Relaxed point defects in PCu3S4 (I-42m)

Each is one defect in a periodic cell, named by the atoms that it adds and removes. Nearby atoms may have rearranged, and its site needn't be the most stable one. Unless it was free, the lattice is the bulk crystal's, which may come from another functional.

One S vacancy (Cu24P8S31, charge -2), loosely relaxed in r2SCAN+rVV10:
63
Lattice="0 10.3105 0 10.3105 0 0 2.5776 2.5776 -10.2011" pbc="T T T"
Cu 10.575 7.446 -9.915
Cu 7.439 10.61 -9.876
S 6.508 3.807 -8.867
S 3.79 6.48 -8.882
S 8.886 6.515 -8.894
S 6.514 8.891 -8.903
S 11.699 9.004 -8.857
S 11.676 3.824 -8.823
S 3.79 11.675 -8.833
S 9.013 11.72 -8.839
P 2.569 2.577 -7.658
P 2.609 7.741 -7.659
Cu 5.219 10.3 -7.681
P 7.748 2.618 -7.65
Cu 5.138 5.14 -7.619
Cu 10.297 5.222 -7.648
P 7.721 7.728 -7.643
Cu 10.304 10.305 -7.616
S 3.753 3.746 -6.423
S 8.916 3.826 -6.427
S 6.534 6.552 -6.415
S 11.697 6.577 -6.421
S 3.806 8.933 -6.442
S 8.918 8.923 -6.436
S 6.572 11.692 -6.434
S 11.68 11.721 -6.417
Cu 5.118 2.505 -5.124
Cu 10.309 2.654 -5.1
Cu 2.506 5.083 -5.125
Cu 7.689 5.147 -5.065
Cu 5.12 7.725 -5.059
Cu 10.27 7.713 -5.057
Cu 2.593 10.309 -5.14
Cu 7.701 10.255 -5.057
S 3.962 6.232 -3.863
S 3.958 1.139 -3.78
S 9.161 1.166 -3.836
S 6.259 3.948 -3.835
S 1.194 9.145 -3.825
S 1.126 4.015 -3.717
S 9.065 6.332 -3.749
S 6.288 9.118 -3.724
Cu 8.01 8.059 -2.885
Cu 7.712 2.571 -2.813
Cu 2.583 7.676 -2.821
Cu 2.558 2.568 -2.672
P 10.357 10.342 -2.537
P 5.238 5.227 -2.441
P 10.29 5.205 -2.358
P 5.146 10.354 -2.36
S 3.886 3.88 -1.416
S 3.763 8.827 -1.359
S 1.263 1.234 -1.343
S 6.567 1.384 -1.335
S 8.856 3.742 -1.345
S 1.411 6.529 -1.342
S 9.135 9.127 -1.317
Cu 5.127 2.546 -0.069
Cu 2.566 5.097 -0.054
Cu 7.769 0.049 -0.001
Cu 10.271 2.575 -0.041
Cu 0.065 7.718 -0.031
Cu 2.636 10.235 -0.016

One Cu vacancy (Cu23P8S32, charge -1), relaxed in r2SCAN+rVV10:
63
Lattice="0 10.3105 0 10.3105 0 0 2.5776 2.5776 -10.2011" pbc="T T T"
Cu 5.151 2.58 -10.188
Cu 10.301 7.716 -10.195
Cu 10.302 12.87 -10.189
S 11.668 3.797 -8.858
S 11.655 8.966 -8.853
S 3.79 11.65 -8.854
S 6.495 3.83 -8.827
S 3.791 6.506 -8.843
S 8.969 6.484 -8.821
S 6.508 8.958 -8.847
S 8.924 11.649 -8.846
P 7.728 2.592 -7.656
P 7.723 7.719 -7.662
P 2.596 2.592 -7.645
Cu 5.085 5.113 -7.565
Cu 10.378 5.174 -7.574
P 2.542 7.714 -7.644
Cu 5.139 10.295 -7.61
Cu 10.287 10.286 -7.611
S 3.632 3.81 -6.376
S 8.939 3.763 -6.426
S 11.811 6.51 -6.373
S 6.531 6.55 -6.422
S 3.763 8.914 -6.431
S 8.917 8.896 -6.413
S 6.524 11.726 -6.421
S 11.686 11.695 -6.446
Cu 5.11 2.64 -5.141
Cu 10.385 2.621 -5.059
Cu 7.73 5.146 -5.106
Cu 5.119 7.703 -5.056
Cu 10.333 7.671 -5.133
Cu 2.577 10.31 -5.114
Cu 7.733 10.317 -5.116
S 3.972 1.188 -3.787
S 9.142 1.196 -3.798
S 6.353 3.958 -3.765
S 1.246 4.09 -3.828
S 3.943 6.219 -3.83
S 9.116 6.329 -3.769
S 1.189 9.115 -3.794
S 6.349 9.123 -3.783
Cu 2.566 2.631 -2.662
Cu 2.63 7.688 -2.677
Cu 7.769 2.592 -2.608
P 10.34 5.133 -2.556
Cu 7.761 7.751 -2.608
P 10.328 10.317 -2.552
P 5.145 5.175 -2.549
P 5.148 10.309 -2.544
S 1.247 1.235 -1.38
S 6.384 1.212 -1.365
S 1.228 6.388 -1.365
S 6.393 6.383 -1.357
S 3.903 9.085 -1.373
S 9.1 9.113 -1.355
S 3.942 3.928 -1.343
S 9.101 3.936 -1.34
Cu 0.021 2.553 -0.01
Cu 5.174 2.559 -0.002
Cu 2.561 5.143 -0.004
Cu 5.139 7.716 -0.031
Cu 10.305 7.712 -0.018

One P vacancy (Cu24P7S32, charge -5), loosely relaxed in r2SCAN+rVV10:
63
Lattice="0 10.3105 0 10.3105 0 0 2.5776 2.5776 -10.2011" pbc="T T T"
Cu 5.106 2.582 -10.172
Cu 12.858 5.134 -10.192
Cu 5.146 7.744 -10.188
Cu 10.337 7.715 -10.174
Cu 2.621 10.299 -10.191
Cu 10.309 2.608 -10.144
S 3.882 11.569 -8.955
S 11.581 3.904 -8.946
S 6.507 3.832 -8.839
S 3.796 6.507 -8.837
S 8.985 6.46 -8.826
S 6.457 9.017 -8.811
S 11.673 8.967 -8.832
S 8.929 11.649 -8.83
P 7.726 2.586 -7.664
P 2.58 7.731 -7.66
P 7.731 7.74 -7.709
Cu 10.322 5.099 -7.638
Cu 5.098 10.363 -7.624
Cu 5.125 5.109 -7.51
Cu 10.355 10.351 -7.512
S 3.755 3.777 -6.451
S 6.548 6.542 -6.463
S 8.929 8.933 -6.472
S 11.718 11.692 -6.468
S 8.933 3.735 -6.4
S 11.712 6.541 -6.415
S 3.765 8.917 -6.406
S 6.534 11.735 -6.404
Cu 10.349 2.414 -5.133
Cu 5.122 2.702 -5.146
Cu 2.679 5.141 -5.131
Cu 7.733 5.139 -5.12
Cu 5.158 7.703 -5.113
Cu 10.325 7.76 -5.135
Cu 2.472 10.319 -5.141
Cu 7.746 10.321 -5.137
S 3.985 1.163 -3.882
S 1.185 3.957 -3.892
S 9.12 6.355 -3.821
S 6.364 9.115 -3.813
S 9.1 1.158 -3.726
S 6.373 3.973 -3.722
S 3.982 6.356 -3.708
S 1.183 9.106 -3.731
Cu 2.612 2.583 -2.695
Cu 7.75 2.58 -2.551
P 10.337 5.123 -2.596
Cu 7.756 7.738 -2.608
P 5.138 10.328 -2.588
P 5.177 5.165 -2.51
Cu 2.588 7.74 -2.544
P 10.304 10.299 -2.482
S 6.374 1.174 -1.361
S 1.249 1.272 -1.377
S 9.125 3.942 -1.353
S 1.182 6.367 -1.356
S 3.915 3.931 -1.339
S 6.411 6.409 -1.283
S 9.061 9.078 -1.311
S 3.91 9.16 -1.346
Cu 5.17 2.559 -0.019
Cu 5.116 7.749 -0.011

One interstitial S atom (Cu24P8S33, charge -2), loosely relaxed in r2SCAN+rVV10:
65
Lattice="0 10.3105 0 10.3105 0 0 2.5776 2.5776 -10.2011" pbc="T T T"
Cu 7.749 5.123 -10.178
Cu 5.154 7.737 -10.163
Cu 10.308 7.822 -10.159
S 11.626 3.795 -8.903
S 8.964 6.532 -8.856
S 6.575 8.993 -8.882
S 3.758 11.634 -8.912
S 6.409 3.88 -8.814
S 3.873 6.392 -8.82
S 11.894 8.752 -8.653
S 8.758 11.895 -8.604
P 2.562 2.578 -7.735
P 7.73 7.734 -7.653
Cu 10.303 10.247 -7.7
Cu 5.146 10.301 -7.678
Cu 10.288 5.13 -7.614
P 7.579 2.725 -7.515
Cu 5.161 5.154 -7.495
P 2.717 7.574 -7.534
S 11.682 11.693 -6.522
S 3.725 3.73 -6.437
S 11.693 6.467 -6.354
S 6.557 6.574 -6.372
S 3.928 8.831 -6.375
S 8.939 8.929 -6.439
S 6.448 11.699 -6.37
S 8.802 3.938 -6.321
Cu 10.322 2.657 -5.284
Cu 2.643 10.312 -5.301
Cu 5.031 2.496 -5.113
Cu 2.528 5.046 -5.1
Cu 10.313 7.734 -5.066
Cu 7.737 10.317 -5.104
Cu 7.668 5.236 -4.901
Cu 5.206 7.692 -4.933
S 9.184 1.3 -3.92
S 1.318 9.18 -3.906
S 3.94 1.099 -3.769
S 6.255 3.837 -3.844
S 1.122 3.955 -3.772
S 3.87 6.261 -3.836
S 9.099 6.42 -3.662
S 6.428 9.114 -3.687
Cu 2.614 2.604 -2.695
P 10.489 10.492 -2.708
Cu 7.772 2.585 -2.631
P 5.013 4.983 -2.619
Cu 2.596 7.752 -2.619
P 10.304 5.172 -2.502
P 5.177 10.299 -2.507
Cu 7.791 7.802 -2.397
S 6.201 6.142 -1.564
S 9.351 9.376 -1.564
S 1.345 1.336 -1.388
S 6.409 1.214 -1.332
S 3.834 3.829 -1.333
S 9.053 3.974 -1.317
S 1.216 6.403 -1.317
S 3.984 9.046 -1.311
Cu 10.306 2.565 -0.035
Cu 5.313 7.719 -0.012
Cu 10.204 7.719 -0.037
S 7.746 7.793 -0.032
Cu 7.707 10.217 -0.004
Cu 2.586 10.292 -0.019

One interstitial Cu atom (Cu25P8S32, charge +1), relaxed in r2SCAN+rVV10:
65
Lattice="0 10.3105 0 10.3105 0 0 2.5776 2.5776 -10.2011" pbc="T T T"
Cu 5.147 7.725 -10.189
Cu 10.303 7.764 -10.181
Cu 10.32 10.315 -10.189
Cu 5.138 12.875 -10.197
Cu 10.293 12.866 -10.188
S 6.49 3.826 -8.86
S 11.661 3.812 -8.852
S 3.802 6.47 -8.855
S 8.953 6.501 -8.843
S 6.504 8.962 -8.847
S 11.701 8.958 -8.811
S 3.795 11.65 -8.843
S 8.919 11.672 -8.814
P 2.578 2.583 -7.673
P 7.721 7.724 -7.666
P 7.67 2.633 -7.625
Cu 5.141 5.134 -7.607
Cu 10.295 5.131 -7.61
P 2.628 7.671 -7.623
Cu 5.142 10.289 -7.606
Cu 10.295 10.29 -7.601
S 3.76 3.76 -6.415
S 8.898 3.783 -6.407
S 6.537 6.539 -6.426
S 11.696 6.529 -6.418
S 3.778 8.895 -6.404
S 8.908 8.904 -6.42
S 6.518 11.716 -6.416
S 11.697 11.712 -6.441
Cu 5.144 2.574 -5.072
Cu 10.316 2.593 -5.124
Cu 2.566 5.145 -5.087
Cu 7.722 5.165 -5.07
Cu 5.186 7.73 -5.066
Cu 10.315 7.733 -5.096
Cu 2.584 10.317 -5.135
Cu 7.736 10.319 -5.12
S 3.962 1.168 -3.774
S 9.132 1.195 -3.799
S 1.191 3.959 -3.766
S 6.352 3.955 -3.771
S 3.964 6.33 -3.782
S 9.136 6.337 -3.769
S 1.212 9.131 -3.796
S 6.363 9.142 -3.774
Cu 2.613 2.591 -2.616
Cu 7.768 2.59 -2.605
P 5.114 5.109 -2.564
Cu 2.608 7.754 -2.61
Cu 7.766 7.755 -2.602
P 10.367 10.361 -2.585
P 10.322 5.153 -2.527
P 5.165 10.315 -2.529
S 1.246 1.241 -1.37
S 6.393 1.229 -1.359
S 1.246 6.38 -1.362
S 6.367 6.37 -1.385
S 9.115 9.124 -1.369
S 3.928 3.924 -1.339
S 9.081 3.955 -1.337
S 3.936 9.1 -1.343
Cu 5.179 2.564 -0.008
Cu 10.299 2.556 -0.029
Cu 0.006 7.712 -0.024
Cu 5.162 7.717 -0.011

S in place of one Cu atom (Cu23P8S33, charge +1), loosely relaxed in r2SCAN+rVV10:
64
Lattice="0 10.3105 0 10.3105 0 0 2.5776 2.5776 -10.2011" pbc="T T T"
Cu 2.611 10.273 -10.188
Cu 10.262 12.867 -10.183
Cu 12.805 5.221 -10.099
Cu 5.211 12.828 -10.115
S 6.535 3.851 -8.863
S 8.962 6.508 -8.875
S 6.518 8.969 -8.886
S 11.63 3.784 -8.826
S 3.827 6.527 -8.847
S 11.666 8.967 -8.85
S 3.791 11.646 -8.816
S 8.933 11.655 -8.827
P 7.734 2.602 -7.666
P 2.59 7.75 -7.675
P 7.737 7.742 -7.703
P 2.574 2.587 -7.63
Cu 5.143 5.136 -7.612
Cu 10.29 5.159 -7.615
Cu 5.181 10.292 -7.616
Cu 10.313 10.305 -7.608
S 6.551 6.563 -6.464
S 3.756 3.786 -6.403
S 8.925 3.761 -6.417
S 11.719 6.546 -6.447
S 3.763 8.934 -6.434
S 8.913 8.926 -6.445
S 6.523 11.747 -6.431
S 11.698 11.71 -6.403
Cu 10.325 7.743 -5.152
Cu 7.721 10.327 -5.155
Cu 10.32 2.592 -5.06
Cu 5.195 2.663 -5.066
Cu 2.647 5.24 -5.076
Cu 7.749 5.196 -5.142
Cu 5.196 7.761 -5.141
Cu 2.578 10.301 -5.085
S 4.131 1.101 -3.869
S 1.128 4.136 -3.86
S 9.099 1.164 -3.776
S 6.411 4.036 -3.773
S 4.036 6.413 -3.771
S 9.116 6.385 -3.795
S 1.181 9.106 -3.762
S 6.408 9.106 -3.789
Cu 7.748 2.596 -2.616
P 10.306 5.237 -2.552
Cu 2.612 7.745 -2.606
Cu 7.732 7.716 -2.624
P 10.132 10.134 -2.588
P 5.24 10.303 -2.563
P 5.229 5.229 -2.516
S 2.063 2.09 -2.33
S 3.989 4.004 -1.478
S 9.12 3.943 -1.382
S 1.25 6.396 -1.351
S 3.935 9.137 -1.379
S 6.398 1.244 -1.35
S 6.452 6.442 -1.328
S 8.997 8.991 -1.309
S 1.004 1.029 -1.113
Cu 5.139 2.641 -0.063
Cu 2.635 5.12 -0.042
Cu 7.772 5.128 -0.009
Cu 5.142 7.766 -0.035

S in place of one P atom (Cu24P7S33, charge +1), loosely relaxed in r2SCAN+rVV10:
64
Lattice="0 10.3105 0 10.3105 0 0 2.5776 2.5776 -10.2011" pbc="T T T"
Cu 10.296 2.613 -10.178
Cu 5.154 7.705 -10.191
Cu 10.302 7.749 -10.176
S 6.501 3.803 -8.859
S 11.556 3.928 -8.91
S 3.783 6.493 -8.85
S 8.929 6.501 -8.868
S 6.521 8.956 -8.868
S 11.678 8.978 -8.85
S 3.926 11.551 -8.91
S 8.943 11.652 -8.846
S 2.572 2.568 -7.725
P 7.728 2.58 -7.676
P 2.576 7.736 -7.672
P 7.722 7.726 -7.663
Cu 5.128 5.123 -7.603
Cu 10.282 5.199 -7.612
Cu 5.188 10.263 -7.605
Cu 10.318 10.304 -7.588
S 3.784 3.786 -6.384
S 8.922 3.761 -6.431
S 6.521 6.55 -6.434
S 11.706 6.565 -6.415
S 3.758 8.924 -6.42
S 8.913 8.912 -6.43
S 6.544 11.716 -6.421
S 11.63 11.66 -6.352
Cu 5.147 2.603 -5.093
Cu 10.307 2.564 -5.069
Cu 2.592 5.138 -5.097
Cu 7.735 5.158 -5.124
Cu 5.15 7.742 -5.088
Cu 10.306 7.732 -5.091
Cu 2.541 10.311 -5.092
Cu 7.732 10.31 -5.113
S 3.974 1.165 -3.78
S 9.114 1.17 -3.763
S 1.187 3.978 -3.765
S 6.359 3.977 -3.778
S 3.965 6.336 -3.777
S 9.113 6.337 -3.779
S 1.189 9.112 -3.751
S 6.36 9.123 -3.775
Cu 2.612 2.594 -2.631
Cu 7.764 2.597 -2.611
Cu 2.612 7.743 -2.604
Cu 7.764 7.754 -2.601
P 5.165 5.159 -2.533
P 10.307 5.169 -2.528
P 5.171 10.31 -2.538
P 10.316 10.305 -2.515
S 1.241 1.234 -1.365
S 6.384 1.234 -1.364
S 3.931 3.944 -1.359
S 1.24 6.373 -1.36
S 6.398 6.381 -1.368
S 9.08 3.964 -1.342
S 3.949 9.092 -1.346
S 9.087 9.101 -1.318
Cu 5.134 2.558 -0.029
Cu 10.288 2.553 -0.026
Cu 0.057 7.734 -0.003
Cu 5.176 7.708 -0.024
Cu 2.567 10.274 -0.012

Cu in place of one P atom (Cu25P7S32, charge -4), loosely relaxed in r2SCAN+rVV10:
64
Lattice="0 10.3105 0 10.3105 0 0 2.5776 2.5776 -10.2011" pbc="T T T"
Cu 10.284 2.607 -10.166
Cu 5.146 7.739 -10.188
Cu 10.333 7.723 -10.172
S 11.54 3.946 -8.968
S 3.934 11.514 -8.983
S 6.506 3.817 -8.847
S 3.793 6.507 -8.838
S 8.977 6.47 -8.837
S 6.482 8.991 -8.832
S 11.673 8.971 -8.827
S 8.924 11.656 -8.839
Cu 2.589 2.558 -7.795
P 7.721 2.583 -7.66
P 2.579 7.732 -7.654
P 7.727 7.726 -7.7
Cu 5.144 5.129 -7.568
Cu 10.289 5.132 -7.615
Cu 5.135 10.296 -7.61
Cu 10.296 10.317 -7.568
S 6.543 6.543 -6.451
S 8.912 8.917 -6.459
S 8.922 3.749 -6.401
S 3.819 3.839 -6.37
S 11.703 6.543 -6.416
S 3.761 8.919 -6.391
S 11.635 11.611 -6.386
S 6.529 11.713 -6.414
Cu 10.312 2.492 -5.115
Cu 5.17 2.664 -5.117
Cu 2.619 5.161 -5.093
Cu 7.731 5.152 -5.107
Cu 5.154 7.709 -5.098
Cu 10.323 7.76 -5.125
Cu 2.517 10.296 -5.084
Cu 7.749 10.324 -5.129
S 3.993 1.181 -3.858
S 1.177 3.951 -3.855
S 9.128 6.355 -3.81
S 6.374 9.114 -3.806
S 9.108 1.154 -3.724
S 6.38 3.986 -3.717
S 3.978 6.354 -3.712
S 1.178 9.097 -3.716
Cu 2.62 2.591 -2.676
Cu 7.757 2.582 -2.574
P 10.331 5.135 -2.57
Cu 7.766 7.741 -2.604
P 5.155 10.323 -2.583
P 5.178 5.171 -2.505
Cu 2.595 7.74 -2.545
P 10.308 10.298 -2.476
S 6.368 1.196 -1.37
S 1.254 1.271 -1.366
S 9.107 3.946 -1.359
S 1.2 6.369 -1.357
S 3.932 9.15 -1.353
S 3.919 3.937 -1.339
S 6.413 6.407 -1.296
S 9.055 9.083 -1.293
Cu 2.55 0.006 -0.001
Cu 5.161 2.56 -0.019
Cu 10.294 2.576 -0.017
Cu 0.018 7.706 -0.009
Cu 5.125 7.741 -0.014

P in place of one S atom (Cu24P9S31, charge -1), relaxed in r2SCAN+rVV10:
64
Lattice="0 10.3105 0 10.3105 0 0 2.5776 2.5776 -10.2011" pbc="T T T"
Cu 5.132 2.58 -10.162
Cu 2.59 5.122 -10.19
Cu 10.294 7.722 -10.197
Cu 10.299 12.87 -10.193
S 6.528 3.819 -8.861
S 11.647 3.8 -8.86
S 3.788 6.52 -8.857
S 6.5 8.971 -8.851
S 11.649 8.972 -8.865
S 3.779 11.642 -8.854
S 8.938 11.638 -8.858
S 8.945 6.498 -8.847
P 7.726 2.569 -7.676
P 2.559 7.735 -7.68
P 7.723 7.736 -7.675
P 2.626 2.636 -7.599
Cu 5.129 5.122 -7.612
Cu 10.304 5.132 -7.619
Cu 5.136 10.31 -7.618
Cu 10.29 10.291 -7.612
P 3.819 3.815 -6.37
S 8.913 3.754 -6.43
S 6.537 6.551 -6.448
S 11.676 6.571 -6.435
S 3.755 8.912 -6.435
S 8.908 8.912 -6.423
S 6.552 11.696 -6.432
S 11.675 11.687 -6.449
Cu 5.148 2.581 -5.115
Cu 10.332 2.582 -5.102
Cu 2.573 5.151 -5.14
Cu 7.727 5.156 -5.119
Cu 5.157 7.731 -5.108
Cu 10.306 7.744 -5.079
Cu 2.578 10.322 -5.123
Cu 7.735 10.307 -5.095
S 3.983 1.177 -3.785
S 9.128 1.19 -3.779
S 1.206 3.991 -3.785
S 6.359 3.971 -3.765
S 3.968 6.344 -3.769
S 9.118 6.328 -3.778
S 1.205 9.134 -3.774
S 6.349 9.117 -3.775
Cu 2.611 2.6 -2.616
Cu 7.762 2.595 -2.603
Cu 7.765 7.749 -2.612
Cu 2.606 7.754 -2.602
P 10.31 5.144 -2.526
P 5.164 5.162 -2.538
P 5.147 10.305 -2.536
P 10.32 10.32 -2.533
S 1.243 1.235 -1.367
S 6.395 1.211 -1.374
S 1.221 6.391 -1.364
S 6.391 6.389 -1.357
S 9.093 9.104 -1.353
S 9.089 3.929 -1.323
S 3.938 3.951 -1.338
S 3.921 9.11 -1.327
Cu 5.179 2.56 -0.031
Cu 2.563 5.164 -0.001
Cu 5.142 7.712 -0.025
Cu 10.313 7.722 -0.014

P in place of one Cu atom (Cu23P9S32, charge +4), loosely relaxed in r2SCAN+rVV10:
64
Lattice="0 10.3105 0 10.3105 0 0 2.5776 2.5776 -10.2011" pbc="T T T"
Cu 10.345 7.688 -10.162
Cu 7.71 10.281 -10.177
Cu 7.683 5.065 -10.116
Cu 5.165 7.668 -10.142
S 11.588 3.785 -8.961
S 3.772 6.44 -8.856
S 11.663 9.018 -8.922
S 3.758 11.605 -8.921
S 6.39 3.8 -8.804
S 8.931 6.481 -8.845
S 6.492 8.956 -8.835
S 8.898 11.673 -8.838
P 2.44 2.477 -7.858
P 2.562 7.76 -7.752
P 7.732 7.742 -7.661
Cu 10.251 10.271 -7.663
P 7.675 2.583 -7.645
Cu 10.291 5.089 -7.644
Cu 5.123 10.322 -7.634
Cu 5.11 5.193 -7.517
S 11.606 6.599 -6.556
S 3.73 8.904 -6.479
S 11.665 11.67 -6.526
S 8.883 3.756 -6.417
S 6.548 6.579 -6.408
S 8.907 8.953 -6.421
S 6.465 11.713 -6.41
S 3.906 3.974 -6.041
Cu 10.418 2.626 -5.155
Cu 10.329 7.754 -5.155
Cu 2.569 10.341 -5.184
Cu 7.746 5.205 -5.107
Cu 5.071 7.719 -5.111
Cu 7.684 10.324 -5.108
Cu 5.292 2.599 -4.921
P 2.733 5.201 -4.943
S 9.154 1.225 -3.852
S 3.987 1.136 -3.817
S 1.358 3.899 -3.813
S 9.168 6.359 -3.793
S 6.335 9.082 -3.789
S 1.194 9.167 -3.834
S 6.489 4.009 -3.678
S 3.935 6.371 -3.704
Cu 2.675 2.527 -2.62
Cu 7.787 2.509 -2.586
Cu 2.529 7.806 -2.634
Cu 7.766 7.76 -2.612
P 10.321 10.356 -2.592
P 10.311 5.242 -2.494
P 5.15 10.27 -2.538
P 5.306 5.044 -2.355
S 1.239 1.245 -1.377
S 6.329 1.241 -1.361
S 9.116 3.954 -1.387
S 9.089 9.152 -1.389
S 3.963 3.896 -1.293
S 1.29 6.364 -1.337
S 6.43 6.403 -1.296
S 3.92 9.065 -1.346
Cu 10.294 7.733 -0.135
Cu 7.625 10.272 -0.056
Cu 10.286 2.555 -0.041
Cu 2.538 10.271 -0.002

P in place of one Cu atom (Cu23P9S32, charge +2), loosely relaxed in r2SCAN+rVV10:
64
Lattice="0 10.3105 0 10.3105 0 0 2.5776 2.5776 -10.2011" pbc="T T T"
Cu 10.344 2.569 -10.128
Cu 5.094 2.708 -10.15
S 3.688 6.333 -9.001
S 6.455 8.896 -8.921
S 11.638 8.99 -8.879
S 6.562 3.838 -8.839
S 8.982 6.487 -8.848
S 3.843 11.613 -8.826
S 8.949 11.636 -8.84
S 11.766 3.644 -8.684
P 7.738 2.578 -7.664
Cu 5.064 5.107 -7.695
P 7.705 7.708 -7.719
P 2.477 7.788 -7.655
Cu 10.352 5.113 -7.623
Cu 5.224 10.275 -7.63
Cu 10.293 10.306 -7.593
P 2.669 2.398 -7.491
S 6.484 6.522 -6.501
S 3.777 8.891 -6.48
S 8.849 8.931 -6.461
S 3.824 3.685 -6.356
S 8.949 3.75 -6.43
S 11.698 6.56 -6.416
S 6.529 11.722 -6.434
S 11.72 11.581 -6.304
Cu 7.725 5.184 -5.188
Cu 10.327 7.828 -5.159
Cu 10.309 2.561 -5.076
Cu 2.646 5.167 -5.148
Cu 5.181 7.747 -5.122
Cu 7.647 10.301 -5.118
Cu 5.216 2.549 -4.982
Cu 2.67 10.216 -5.01
S 9.107 6.442 -3.887
S 9.079 1.166 -3.802
S 1.217 4.026 -3.845
S 6.414 4.006 -3.768
S 4.012 6.34 -3.789
S 3.933 1.212 -3.697
S 1.197 9.124 -3.718
S 6.308 9.14 -3.749
P 10.391 5.338 -2.706
Cu 7.772 2.608 -2.591
Cu 7.72 7.749 -2.622
Cu 2.697 7.764 -2.605
P 10.203 10.265 -2.578
Cu 2.531 2.648 -2.533
P 5.192 5.168 -2.532
P 5.152 10.336 -2.477
S 9.156 4.09 -1.499
S 3.984 3.938 -1.356
S 1.271 6.435 -1.404
S 6.437 1.221 -1.331
S 6.395 6.407 -1.338
S 9.066 9.074 -1.338
S 3.883 9.164 -1.281
S 1.131 1.433 -1.172
Cu 2.48 5.03 -0.053
Cu 5.218 2.566 -0.021
P 9.903 2.593 -0.031
Cu 7.745 5.127 -0.039
Cu 0.034 7.727 -0.016
Cu 5.117 7.729 -0.012
